Crystal record: Ba2ZnS3 (P-6)

This crystal was modelled from Ba2CuSe3 (P-6; itself a randomly generated crystal) by replacing Se by S, then replacing Cu by Zn.

Structure relaxed by PBE in the program VASP. Relaxed separately: the machine-learned potential SevenNet-0.

Computing times, on virtual CPUs of a shared server
Method | k-points | Work | Runs | Total CPU time
PBE (VASP) | 6×6×8 | 5 cells of 6 atoms, relaxed | 35 | 2.4 h
SevenNet-0 | n/a | 5 cells of 6 atoms, relaxed, some with phonons and elastic constants | 119 | 0.7 min
This crystal was computed as one of a series. A total includes any relaxation, mostly from another method's geometry, and further runs for band edges, spin states, other properties or references, whose cells and meshes can differ.

A machine-learned potential finds that this structure, once disturbed, distorts and gains at least 166 meV per atom. The formation energy's elemental references include the S8 molecule.

The crystal is hexagonal (P-6). Its primitive cell in POSCAR format:
Ba2ZnS3
1.0
7.4257 0 0
-3.7129 6.4308 0
0 0 4.5706
Zn S Ba
1 3 2
Direct
0 0 0.5
0.0691 0.3354 0.5
0.6646 0.7337 0.5
0.2663 0.9309 0.5
0.6667 0.3333 0.5
0.3333 0.6667 0

Zn has 3 S at 2.28 Å.

At 0 K, SevenNet-0 finds it unstable, with imaginary vibration in a supercell of 48 atoms (down to 26i cm⁻¹).

Band gap (eV): PBE gives 1.22
Formation energy (eV/atom): PBE gives −1.364, SevenNet-0 gives −1.487
Volume per atom (Å³): PBE gives 36.38, SevenNet-0 gives 37.68
Bulk modulus (GPa): SevenNet-0 gives 25
Harmonic-mean electron mass (m_e): PBE gives 0.567

In PBE the gap is indirect; the valence edge is mainly S p; the conduction edge is mainly Ba d and Ba s.